Relaxed structures: Cd2SnSiAs4

In Cd2SnSiAs4, every Cd atom was replaced by Mg or Hg. Each began in the structure of Cd2SnSiAs4, and the atoms and the lattice relaxed within its symmetry.

Cd2SnSiAs4 (I-4), relaxed in r2SCAN (our DFT code):
{"group": "I-4", "cell": {"a": 6.025, "c": 11.504}, "sites": [["As", "8g", 0.2274, 0.2698, 0.3667], ["Cd", "2a", 0, 0, 0], ["Cd", "2d", 0, 0.5, 0.75], ["Si", "2c", 0, 0.5, 0.25], ["Sn", "2b", 0, 0, 0.5]]}

Cd2SnSiAs4 (I-4), relaxed in PBEsol (our DFT code):
{"group": "I-4", "cell": {"a": 5.984, "c": 11.501}, "sites": [["As", "8g", 0.2303, 0.7308, 0.1334], ["Cd", "2a", 0, 0, 0], ["Cd", "2d", 0, 0.5, 0.75], ["Si", "2c", 0, 0.5, 0.25], ["Sn", "2b", 0, 0, 0.5]]}

Cd2SnSiAs4 (I-4), relaxed in LDA (VASP):
{"group": "I-4", "cell": {"a": 5.933, "c": 11.447}, "sites": [["As", "8g", 0.2309, 0.7322, 0.1331], ["Cd", "2a", 0, 0, 0], ["Cd", "2d", 0, 0.5, 0.75], ["Si", "2c", 0, 0.5, 0.25], ["Sn", "2b", 0, 0, 0.5]]}

Cd2SnSiAs4 (I-4), relaxed in r2SCAN+D3(BJ)-ATM (our DFT code):
{"group": "I-4", "cell": {"a": 6.001, "c": 11.452}, "sites": [["As", "8g", 0.2277, 0.2697, 0.3667], ["Cd", "2a", 0, 0, 0], ["Cd", "2d", 0, 0.5, 0.75], ["Si", "2c", 0, 0.5, 0.25], ["Sn", "2b", 0, 0, 0.5]]}

Cd2SnSiAs4 (I-4), relaxed in HISS (our DFT code):
{"group": "I-4", "cell": {"a": 5.988, "c": 11.447}, "sites": [["As", "8g", 0.2259, 0.269, 0.3671], ["Cd", "2a", 0, 0, 0], ["Cd", "2d", 0, 0.5, 0.75], ["Si", "2c", 0, 0.5, 0.25], ["Sn", "2b", 0, 0, 0.5]]}

Cd2SnSiAs4 (I-4), relaxed in PBEsol+D3(BJ) (SIESTA):
{"group": "I-4", "cell": {"a": 5.957, "c": 11.449}, "sites": [["As", "8g", 0.2304, 0.7326, 0.1334], ["Cd", "2a", 0, 0, 0], ["Cd", "2d", 0, 0.5, 0.75], ["Si", "2c", 0, 0.5, 0.25], ["Sn", "2b", 0, 0, 0.5]]}

Mg2SnSiAs4 (I-4), relaxed in r2SCAN (our DFT code):
{"group": "I-4", "cell": {"a": 5.994, "c": 11.346}, "sites": [["As", "8g", 0.2296, 0.7317, 0.1335], ["Mg", "2a", 0, 0, 0], ["Mg", "2d", 0, 0.5, 0.75], ["Si", "2c", 0, 0.5, 0.25], ["Sn", "2b", 0, 0, 0.5]]}

Mg2SnSiAs4 (I-4), relaxed in r2SCAN+D3(BJ)-ATM (our DFT code):
{"group": "I-4", "cell": {"a": 5.971, "c": 11.291}, "sites": [["As", "8g", 0.2297, 0.7322, 0.1335], ["Mg", "2a", 0, 0, 0], ["Mg", "2d", 0, 0.5, 0.75], ["Si", "2c", 0, 0.5, 0.25], ["Sn", "2b", 0, 0, 0.5]]}

Mg2SnSiAs4 (I-4), relaxed in HISS (our DFT code):
{"group": "I-4", "cell": {"a": 5.975, "c": 11.272}, "sites": [["As", "8g", 0.2292, 0.2696, 0.3669], ["Mg", "2a", 0, 0, 0], ["Mg", "2d", 0, 0.5, 0.75], ["Si", "2c", 0, 0.5, 0.25], ["Sn", "2b", 0, 0, 0.5]]}

Mg2SnSiAs4 (I-4), relaxed in PBEsol+D3(BJ) (SIESTA):
{"group": "I-4", "cell": {"a": 5.972, "c": 11.261}, "sites": [["As", "8g", 0.2299, 0.7341, 0.1338], ["Mg", "2a", 0, 0, 0], ["Mg", "2d", 0, 0.5, 0.75], ["Si", "2c", 0, 0.5, 0.25], ["Sn", "2b", 0, 0, 0.5]]}

Hg2SnSiAs4 (I-4), relaxed in PBEsol (our DFT code):
{"group": "I-4", "cell": {"a": 5.984, "c": 11.577}, "sites": [["As", "8g", 0.2304, 0.7317, 0.1333], ["Hg", "2a", 0, 0, 0], ["Hg", "2d", 0, 0.5, 0.75], ["Si", "2c", 0, 0.5, 0.25], ["Sn", "2b", 0, 0, 0.5]]}

Hg2SnSiAs4 (I-4), relaxed in LDA (VASP):
{"group": "I-4", "cell": {"a": 5.942, "c": 11.524}, "sites": [["As", "8g", 0.231, 0.7324, 0.1331], ["Hg", "2a", 0, 0, 0], ["Hg", "2d", 0, 0.5, 0.75], ["Si", "2c", 0, 0.5, 0.25], ["Sn", "2b", 0, 0, 0.5]]}

Hg2SnSiAs4 (I-4), relaxed in r2SCAN+D3(BJ)-ATM (our DFT code):
{"group": "I-4", "cell": {"a": 5.998, "c": 11.527}, "sites": [["As", "8g", 0.2286, 0.2697, 0.3667], ["Hg", "2a", 0, 0, 0], ["Hg", "2d", 0, 0.5, 0.75], ["Si", "2c", 0, 0.5, 0.25], ["Sn", "2b", 0, 0, 0.5]]}

Hg2SnSiAs4 (I-4), relaxed in HISS (our DFT code):
{"group": "I-4", "cell": {"a": 5.952, "c": 11.524}, "sites": [["As", "8g", 0.2277, 0.2689, 0.367], ["Hg", "2a", 0, 0, 0], ["Hg", "2d", 0, 0.5, 0.75], ["Si", "2c", 0, 0.5, 0.25], ["Sn", "2b", 0, 0, 0.5]]}

Hg2SnSiAs4 (I-4), relaxed in HSE06 (VASP):
{"group": "I-4", "cell": {"a": 6.013, "c": 11.585}, "sites": [["As", "8g", 0.228, 0.2693, 0.3669], ["Hg", "2a", 0, 0, 0], ["Hg", "2d", 0, 0.5, 0.75], ["Si", "2c", 0, 0.5, 0.25], ["Sn", "2b", 0, 0, 0.5]]}

Hg2SnSiAs4 (I-4), relaxed in PBEsol+D3(BJ) (SIESTA):
{"group": "I-4", "cell": {"a": 5.957, "c": 11.563}, "sites": [["As", "8g", 0.2305, 0.7327, 0.1334], ["Hg", "2a", 0, 0, 0], ["Hg", "2d", 0, 0.5, 0.75], ["Si", "2c", 0, 0.5, 0.25], ["Sn", "2b", 0, 0, 0.5]]}

Mg2SnSiAs4 (I-4), held on the lattice of Cd2SnSiAs4, relaxed in r2SCAN (our DFT code):
{"group": "I-4", "cell": {"a": 6.025, "c": 11.505}, "sites": [["As", "8g", 0.2296, 0.731, 0.1334], ["Mg", "2a", 0, 0, 0], ["Mg", "2d", 0, 0.5, 0.75], ["Si", "2c", 0, 0.5, 0.25], ["Sn", "2b", 0, 0, 0.5]]}

Mg2SnSiAs4 (I-4), held on the lattice of Cd2SnSiAs4, relaxed in PBEsol (our DFT code):
{"group": "I-4", "cell": {"a": 5.983, "c": 11.501}, "sites": [["As", "8g", 0.2296, 0.7319, 0.1336], ["Mg", "2a", 0, 0, 0], ["Mg", "2d", 0, 0.5, 0.75], ["Si", "2c", 0, 0.5, 0.25], ["Sn", "2b", 0, 0, 0.5]]}

Mg2SnSiAs4 (I-4), held on the lattice of Cd2SnSiAs4, relaxed in LDA (VASP):
{"group": "I-4", "cell": {"a": 5.933, "c": 11.447}, "sites": [["As", "8g", 0.2301, 0.7334, 0.1333], ["Mg", "2a", 0, 0, 0], ["Mg", "2d", 0, 0.5, 0.75], ["Si", "2c", 0, 0.5, 0.25], ["Sn", "2b", 0, 0, 0.5]]}

Mg2SnSiAs4 (I-4), held on the lattice of Cd2SnSiAs4, relaxed in r2SCAN+D3(BJ)-ATM (our DFT code):
{"group": "I-4", "cell": {"a": 6.001, "c": 11.452}, "sites": [["As", "8g", 0.2296, 0.7315, 0.1334], ["Mg", "2a", 0, 0, 0], ["Mg", "2d", 0, 0.5, 0.75], ["Si", "2c", 0, 0.5, 0.25], ["Sn", "2b", 0, 0, 0.5]]}

Mg2SnSiAs4 (I-4), held on the lattice of Cd2SnSiAs4, relaxed in HISS (our DFT code):
{"group": "I-4", "cell": {"a": 5.988, "c": 11.45}, "sites": [["As", "8g", 0.2287, 0.2697, 0.367], ["Mg", "2a", 0, 0, 0], ["Mg", "2d", 0, 0.5, 0.75], ["Si", "2c", 0, 0.5, 0.25], ["Sn", "2b", 0, 0, 0.5]]}

Mg2SnSiAs4 (I-4), held on the lattice of Cd2SnSiAs4, relaxed in HSE06 (VASP):
{"group": "I-4", "cell": {"a": 6.022, "c": 11.503}, "sites": [["As", "8g", 0.2299, 0.7302, 0.1333], ["Mg", "2a", 0, 0, 0], ["Mg", "2d", 0, 0.5, 0.75], ["Si", "2c", 0, 0.5, 0.25], ["Sn", "2b", 0, 0, 0.5]]}

Mg2SnSiAs4 (I-4), held on the lattice of Cd2SnSiAs4, relaxed in PBEsol+D3(BJ) (SIESTA):
{"group": "I-4", "cell": {"a": 5.957, "c": 11.447}, "sites": [["As", "8g", 0.2297, 0.7342, 0.1337], ["Mg", "2a", 0, 0, 0], ["Mg", "2d", 0, 0.5, 0.75], ["Si", "2c", 0, 0.5, 0.25], ["Sn", "2b", 0, 0, 0.5]]}
